Relaxed structures from a DFT study of Si on In's site at the P core of the 90° Shockley partial in InP (F-43m)

They can include metastable forms and reference structures, such as a clean host or a free molecule. Learned potentials proposed many of the starting structures, and made any amorphous part.

The defect in the dipole's cell (In287P288Si, charge -1), relaxed in r2SCAN:
576
Lattice="20.4103 -20.5032 0.021 22.9027 20.5032 -0.0398 0 0 16.707" pbc="T T T"
P 21.221 -17.525 0.029
In 23.616 -16.665 0.025
P 16.28 -14.098 0.03
P 23.51 -14.104 0.012
In 18.696 -13.243 0.025
P 11.418 -10.689 0.036
P 18.673 -10.679 0.014
In 13.841 -9.811 0.012
In 21.087 -9.825 0.006
In 30.688 -6.499 0.008
In 8.95 -6.377 0.028
P 8.851 -3.821 0.028
In 3.957 -2.988 0.024
P 39.664 -0.433 -0.001
In 1.12 0.422 0.024
In 8.19 0.398 0.044
P 36.88 2.939 0.022
In 39.285 3.84 0.007
P 31.894 6.324 0.033
P 24.599 6.419 -0.017
P 17.438 6.457 -0.007
In 34.318 7.223 0.018
In 19.829 7.296 -0.016
In 27.025 7.256 -0.01
P 19.833 9.848 -0.003
P 27.052 9.818 -0.006
In 15.037 10.635 0.015
In 22.232 10.7 -0.012
In 29.476 10.668 0.012
P 29.439 13.233 -0.004
P 22.174 13.255 -0.007
In 17.361 14.098 0.018
In 24.581 14.104 -0.011
P 24.445 16.658 -0.018
In 19.594 17.527 0.004
P 37.63 -3.857 0.067
Si 33.008 -3.132 0.146
P 3.544 -0.448 0.083
In 37.201 0.366 0.102
In 31.89 3.735 0.088
P 14.996 13.181 0.065
In 14.544 0.595 0.192
P 33.505 -1.011 0.416
In 12.058 0.592 1.466
P 12.752 -3.726 1.935
In 12.67 -6.306 2.038
P 27.259 -3.872 2.035
In 29.658 -3.027 2.049
P 30.012 -0.5 1.985
P 22.951 -0.424 2.04
In 25.4 0.441 1.964
P 11.429 3.037 2.015
P 25.712 2.989 2.042
In 28.174 3.806 2.044
In 6.757 3.888 2.04
In 13.79 3.942 2.042
In 9.065 7.273 2.026
P 17.626 -17.511 2.126
In 20.031 -16.656 2.12
P 19.916 -14.097 2.108
P 27.083 -14.067 2.069
In 15.026 -13.281 2.121
In 22.32 -13.245 2.1
P 15.036 -10.695 2.106
P 22.285 -10.686 2.091
P 29.446 -10.688 2.068
In 31.859 -9.915 2.077
In 10.216 -9.779 2.126
In 17.46 -9.827 2.103
In 24.683 -9.825 2.085
P 31.839 -7.382 2.079
P 17.516 -7.258 2.102
P 24.717 -7.268 2.077
P 10.23 -7.189 2.114
In 34.186 -6.454 2.143
In 19.942 -6.402 2.09
In 27.117 -6.426 2.072
P 34.026 -3.89 2.07
P 5.218 -3.825 2.124
P 20.103 -3.84 2.089
In 22.53 -2.964 2.066
In 15.279 -2.93 2.057
In 36.413 -2.853 2.095
P 15.905 -0.442 2.112
In 4.79 0.423 2.149
In 18.275 0.432 2.095
In 40.866 0.437 2.071
P 4.394 2.97 2.087
P 18.505 2.991 2.072
In 35.584 3.662 2.127
In 20.898 3.863 2.068
P 35.514 6.282 2.095
P 21 6.421 2.074
P 28.248 6.378 2.068
P 13.842 6.477 2.073
In 30.692 7.207 2.126
In 16.242 7.279 2.083
In 23.404 7.283 2.073
P 16.238 9.826 2.102
P 23.432 9.842 2.08
P 30.709 9.796 2.099
In 18.627 10.687 2.084
In 25.845 10.695 2.081
P 18.569 13.237 2.091
P 25.806 13.256 2.082
In 20.959 14.1 2.082
In 28.225 14.118 2.087
P 20.818 16.649 2.076
In 23.209 17.51 2.071
P 22.865 20.058 2.067
In 7.643 -2.923 2.154
P 35.965 -0.374 2.182
P 33.08 2.754 2.175
P 7.244 -0.383 2.263
In 32.462 0.223 2.398
P 12.321 -0.424 3.856
In 28.83 0.42 4.012
P 30.635 -4.088 4.126
P 37.629 -3.855 4.143
P 23.706 -3.844 4.147
In 26.119 -2.99 4.127
In 11.643 -2.89 4.094
P 26.442 -0.443 4.111
In 37.373 0.428 4.071
P 14.925 2.973 4.114
P 22.085 2.995 4.15
In 10.269 3.936 4.114
In 24.507 3.858 4.134
P 10.26 6.479 4.116
In 27.038 7.274 4.15
P 21.23 -17.522 4.209
In 23.629 -16.668 4.201
P 16.298 -14.085 4.203
P 23.509 -14.111 4.188
In 25.902 -13.258 4.175
In 18.712 -13.236 4.195
P 11.42 -10.696 4.206
P 18.684 -10.677 4.186
P 25.851 -10.705 4.171
In 28.248 -9.881 4.16
In 13.832 -9.777 4.183
In 21.095 -9.825 4.179
P 21.142 -7.266 4.172
P 28.242 -7.34 4.16
P 13.859 -7.19 4.16
In 30.653 -6.605 4.167
In 16.308 -6.367 4.186
In 23.546 -6.399 4.163
In 9.028 -6.247 4.204
P 16.432 -3.802 4.189
P 9.063 -3.64 4.212
In 3.93 -2.997 4.203
In 18.899 -2.961 4.17
P 3.549 -0.452 4.194
P 19.357 -0.427 4.223
P 39.788 -0.429 4.199
In 1.143 0.429 4.181
In 14.716 0.399 4.189
In 21.786 0.443 4.154
P 29.365 2.933 4.155
P 36.909 2.974 4.215
P 7.879 3.1 4.151
In 17.31 3.842 4.153
In 39.311 3.86 4.175
P 31.898 6.277 4.217
P 17.405 6.403 4.169
P 24.614 6.421 4.152
In 34.314 7.213 4.173
In 12.657 7.29 4.161
In 19.799 7.266 4.162
P 12.642 9.829 4.164
P 19.817 9.822 4.169
P 27.077 9.845 4.163
In 15.032 10.676 4.176
In 22.216 10.685 4.168
In 29.505 10.717 4.175
P 14.992 13.227 4.195
P 22.162 13.241 4.171
P 29.506 13.301 4.169
In 17.372 14.105 4.17
In 24.567 14.092 4.168
P 24.427 16.646 4.164
In 19.603 17.524 4.154
In 32.921 -3.112 4.332
In 31.893 3.667 4.261
In 8.364 0.581 4.392
P 32.3 -0.634 5.006
In 10.85 0.584 5.657
P 30.229 -0.638 5.881
P 27.212 -3.892 6.235
P 20.11 -3.845 6.245
In 29.612 -3.118 6.203
In 22.536 -2.975 6.236
P 36.248 -0.461 6.182
P 22.936 -0.434 6.242
In 25.338 0.461 6.213
P 11.436 3.035 6.177
P 18.482 2.988 6.246
P 25.692 3.003 6.23
In 13.825 3.859 6.218
In 20.888 3.851 6.235
In 28.138 3.853 6.21
P 13.838 6.416 6.23
P 20.994 6.413 6.248
P 28.236 6.411 6.245
In 9.068 7.273 6.217
In 23.402 7.271 6.24
P 20.812 16.65 6.249
P 17.627 -17.507 6.311
In 20.036 -16.654 6.302
P 19.914 -14.095 6.289
P 27.085 -14.071 6.277
In 15.076 -13.224 6.287
In 22.32 -13.248 6.279
P 15.054 -10.655 6.27
P 22.281 -10.688 6.271
P 29.45 -10.683 6.252
In 31.853 -9.873 6.275
In 10.217 -9.779 6.288
In 17.479 -9.814 6.272
In 24.679 -9.827 6.257
P 17.529 -7.253 6.26
P 24.71 -7.272 6.254
P 31.848 -7.335 6.277
P 10.229 -7.189 6.289
In 34.232 -6.488 6.329
In 19.952 -6.401 6.258
In 27.112 -6.445 6.25
In 12.669 -6.306 6.271
P 5.194 -3.855 6.283
P 12.742 -3.72 6.276
In 36.525 -3.008 6.268
In 7.607 -2.931 6.278
In 15.249 -2.913 6.3
P 6.998 -0.441 6.326
In 4.629 0.417 6.319
In 18.117 0.44 6.298
In 40.94 0.452 6.27
P 4.385 2.977 6.277
In 35.672 3.841 6.296
In 6.758 3.881 6.267
P 35.561 6.404 6.275
In 30.682 7.229 6.274
In 16.223 7.277 6.25
P 16.223 9.832 6.264
P 23.425 9.831 6.254
P 30.706 9.812 6.264
In 18.62 10.678 6.253
In 25.841 10.679 6.252
P 18.566 13.23 6.252
P 25.794 13.239 6.255
In 20.957 14.099 6.26
In 28.212 14.095 6.252
In 23.208 17.514 6.256
P 22.94 20.071 6.268
P 34.19 -3.946 6.372
P 15.659 -0.375 6.413
P 33.249 2.912 6.391
In 33.921 0.432 6.708
P 10.578 -0.441 8.034
In 29.116 0.433 8.101
P 26.626 -0.431 8.216
P 25.873 -10.654 8.347
In 28.276 -9.823 8.337
P 28.302 -7.269 8.338
P 13.894 -7.231 8.336
In 23.544 -6.398 8.342
P 30.794 -3.874 8.329
P 16.489 -3.841 8.345
P 23.698 -3.837 8.331
In 18.935 -2.983 8.343
In 26.105 -2.959 8.311
In 11.268 -2.91 8.267
P 19.358 -0.446 8.335
P 39.773 -0.446 8.35
In 21.759 0.448 8.313
In 37.378 0.4 8.259
P 7.936 2.975 8.332
P 22.07 2.997 8.328
P 29.398 2.972 8.272
P 15.005 3.109 8.329
In 10.295 3.889 8.277
In 17.374 3.922 8.336
In 24.491 3.866 8.317
P 10.256 6.437 8.297
P 24.599 6.422 8.335
P 17.432 6.47 8.342
In 12.656 7.248 8.316
In 19.825 7.303 8.338
In 27.024 7.261 8.339
P 12.647 9.79 8.324
P 27.051 9.822 8.346
P 19.824 9.856 8.35
In 22.227 10.7 8.345
P 29.439 13.232 8.347
In 24.576 14.1 8.348
P 24.438 16.655 8.349
P 21.232 -17.522 8.394
In 23.624 -16.66 8.384
P 16.284 -14.088 8.384
P 23.517 -14.099 8.369
In 18.703 -13.238 8.377
In 25.899 -13.204 8.35
P 11.417 -10.67 8.387
P 18.676 -10.675 8.367
In 13.843 -9.802 8.364
In 21.089 -9.822 8.358
P 21.135 -7.26 8.352
In 8.949 -6.376 8.38
In 16.334 -6.395 8.353
In 30.702 -6.436 8.352
P 37.672 -3.911 8.368
P 8.85 -3.82 8.381
In 3.954 -2.992 8.386
In 1.161 0.428 8.424
In 8.188 0.398 8.4
P 36.893 2.939 8.382
In 31.886 3.766 8.412
In 39.304 3.854 8.363
P 31.89 6.348 8.375
In 34.312 7.248 8.359
In 15.033 10.65 8.364
In 29.477 10.665 8.356
P 14.991 13.199 8.411
P 22.167 13.255 8.353
In 17.381 14.05 8.351
In 19.627 17.5 8.352
P 3.572 -0.449 8.459
In 14.546 0.596 8.545
In 33.199 -3.079 8.574
P 33.95 -0.617 9.182
In 12.059 0.593 9.819
P 35.973 -0.611 10.157
P 12.754 -3.723 10.288
P 29.996 -0.498 10.271
In 25.382 0.444 10.309
P 27.084 -14.066 10.424
P 22.284 -10.685 10.444
P 29.445 -10.687 10.421
In 31.855 -9.908 10.425
In 24.682 -9.824 10.438
P 31.84 -7.372 10.422
P 24.716 -7.268 10.429
In 19.942 -6.402 10.443
In 27.115 -6.424 10.418
In 12.671 -6.303 10.392
P 27.227 -3.867 10.401
P 20.106 -3.841 10.444
In 22.534 -2.966 10.421
In 29.624 -3.041 10.403
In 15.281 -2.929 10.411
P 22.941 -0.424 10.391
In 18.275 0.436 10.45
P 4.399 2.97 10.447
P 11.43 3.037 10.367
P 18.505 2.995 10.422
P 25.709 2.99 10.392
In 35.549 3.712 10.448
In 28.17 3.813 10.393
In 6.76 3.89 10.396
In 13.79 3.943 10.394
In 20.898 3.867 10.421
P 35.507 6.313 10.438
P 20.999 6.426 10.427
P 28.245 6.382 10.42
P 13.843 6.477 10.424
In 9.066 7.274 10.38
In 16.24 7.289 10.436
In 23.404 7.284 10.427
P 23.43 9.843 10.435
P 30.707 9.807 10.449
In 18.622 10.687 10.446
In 25.845 10.693 10.436
P 25.805 13.254 10.439
In 20.952 14.096 10.447
In 28.226 14.113 10.442
In 23.198 17.506 10.439
P 22.852 20.056 10.443
P 17.631 -17.508 10.485
In 20.039 -16.651 10.48
P 19.914 -14.095 10.464
In 15.029 -13.271 10.471
In 22.319 -13.244 10.455
P 15.035 -10.689 10.46
In 10.215 -9.771 10.481
In 17.462 -9.826 10.457
P 17.517 -7.257 10.456
P 10.23 -7.184 10.467
P 5.219 -3.829 10.482
In 36.503 -3.118 10.48
In 7.643 -2.926 10.51
P 15.907 -0.441 10.466
In 4.802 0.424 10.523
In 40.857 0.445 10.461
In 30.683 7.222 10.472
P 16.229 9.838 10.459
P 18.558 13.24 10.463
P 20.8 16.649 10.46
In 34.215 -6.534 10.555
P 7.253 -0.385 10.624
P 33.027 2.882 10.561
P 34.153 -4.001 10.733
In 32.309 0.413 10.844
P 12.322 -0.424 12.21
In 28.811 0.417 12.332
In 11.645 -2.89 12.448
P 23.505 -14.112 12.543
In 18.694 -13.252 12.55
In 25.899 -13.26 12.529
P 18.675 -10.689 12.54
P 25.847 -10.707 12.524
In 28.243 -9.885 12.512
In 13.832 -9.775 12.539
In 21.087 -9.833 12.533
P 21.138 -7.272 12.526
P 28.233 -7.344 12.509
P 13.86 -7.188 12.514
In 30.644 -6.616 12.511
In 16.309 -6.367 12.54
In 23.542 -6.403 12.516
P 30.628 -4.099 12.477
P 16.433 -3.802 12.542
P 23.701 -3.847 12.51
In 18.9 -2.961 12.523
In 26.113 -2.991 12.501
P 26.428 -0.443 12.452
P 39.557 -0.434 12.467
In 14.718 0.4 12.543
In 21.789 0.443 12.512
In 37.077 0.421 12.452
P 29.353 2.933 12.505
P 14.926 2.974 12.467
P 22.086 2.994 12.502
P 36.845 2.969 12.527
P 7.882 3.098 12.505
In 17.311 3.842 12.504
In 39.284 3.833 12.519
In 10.271 3.933 12.468
In 24.508 3.856 12.488
P 17.405 6.403 12.518
P 24.616 6.419 12.506
P 10.259 6.476 12.469
In 34.311 7.223 12.535
In 12.656 7.285 12.512
In 19.799 7.268 12.518
In 27.04 7.27 12.509
P 12.639 9.823 12.511
P 19.815 9.826 12.531
P 27.079 9.841 12.518
In 22.215 10.685 12.525
In 29.505 10.716 12.532
P 22.159 13.242 12.533
P 29.509 13.3 12.523
In 24.566 14.092 12.526
P 24.424 16.646 12.526
In 19.575 17.525 12.542
P 21.232 -17.524 12.566
In 23.63 -16.668 12.557
P 16.274 -14.108 12.554
P 11.42 -10.69 12.56
In 9.03 -6.248 12.56
P 37.611 -3.867 12.637
P 9.066 -3.642 12.566
In 3.929 -2.999 12.56
P 3.536 -0.454 12.556
P 19.359 -0.427 12.576
In 1.127 0.425 12.555
P 31.88 6.333 12.585
In 15.036 10.648 12.561
P 14.993 13.194 12.626
In 17.366 14.084 12.562
In 31.853 3.749 12.659
In 32.903 -3.132 12.809
In 8.371 0.58 12.75
P 32.196 -0.649 13.252
In 10.855 0.584 14.014
P 30.174 -0.653 14.215
P 11.438 3.035 14.532
In 20.016 -16.668 14.648
P 19.901 -14.107 14.641
P 27.081 -14.075 14.63
In 22.308 -13.256 14.632
In 15.062 -13.24 14.645
P 15.048 -10.668 14.623
P 22.274 -10.695 14.624
P 29.443 -10.692 14.604
In 31.849 -9.899 14.625
In 10.219 -9.782 14.65
In 17.473 -9.821 14.627
In 24.672 -9.833 14.61
P 31.823 -7.363 14.625
P 17.527 -7.259 14.613
P 24.703 -7.277 14.607
P 10.231 -7.192 14.645
In 27.106 -6.454 14.6
In 19.95 -6.404 14.612
In 12.67 -6.307 14.626
P 5.199 -3.856 14.635
P 27.224 -3.901 14.607
P 20.107 -3.847 14.6
P 12.742 -3.721 14.629
In 29.628 -3.143 14.569
In 22.531 -2.975 14.596
In 7.611 -2.932 14.631
P 22.948 -0.435 14.598
P 36.091 -0.438 14.606
In 40.772 0.427 14.586
In 25.355 0.458 14.576
P 4.386 2.975 14.63
P 18.483 2.986 14.598
P 25.69 3.001 14.587
In 20.889 3.848 14.588
In 28.137 3.84 14.575
In 6.759 3.878 14.62
In 13.826 3.858 14.571
P 13.838 6.414 14.583
P 20.996 6.41 14.6
P 28.237 6.402 14.605
P 35.549 6.377 14.624
In 9.065 7.265 14.57
In 16.229 7.258 14.61
In 23.404 7.268 14.594
P 16.236 9.808 14.634
P 23.429 9.828 14.606
P 30.704 9.82 14.628
In 18.622 10.683 14.621
In 25.844 10.676 14.606
P 18.564 13.237 14.641
P 25.798 13.236 14.607
In 20.953 14.109 14.619
In 28.215 14.093 14.605
P 20.803 16.664 14.62
In 23.197 17.525 14.61
P 22.823 20.073 14.591
P 17.6 -17.517 14.651
In 34.19 -6.504 14.736
In 36.409 -2.969 14.732
In 15.249 -2.913 14.654
P 7 -0.442 14.679
In 4.632 0.416 14.67
In 18.12 0.439 14.652
P 33.201 2.891 14.742
In 35.624 3.804 14.661
In 30.675 7.241 14.658
P 15.66 -0.375 14.767
P 34.048 -3.935 14.965
In 33.676 0.363 15.017
P 10.579 -0.442 16.388
In 29.157 0.41 16.499
In 11.269 -2.912 16.621
P 26.648 -0.435 16.58
P 29.401 2.956 16.636
In 10.296 3.888 16.631
In 25.892 -13.211 16.703
P 25.866 -10.662 16.7
In 28.269 -9.837 16.69
P 21.135 -7.262 16.706
P 28.283 -7.283 16.693
P 13.893 -7.238 16.69
In 16.332 -6.399 16.707
In 23.544 -6.399 16.698
P 30.873 -3.93 16.693
P 16.486 -3.844 16.698
P 23.7 -3.837 16.687
In 18.931 -2.983 16.697
In 26.107 -2.958 16.674
P 19.363 -0.447 16.688
In 21.767 0.445 16.668
P 7.937 2.974 16.685
P 22.07 2.995 16.682
P 15.005 3.108 16.684
In 17.377 3.912 16.692
In 24.491 3.863 16.676
P 10.256 6.435 16.651
In 12.657 7.244 16.67
P 12.647 9.785 16.679
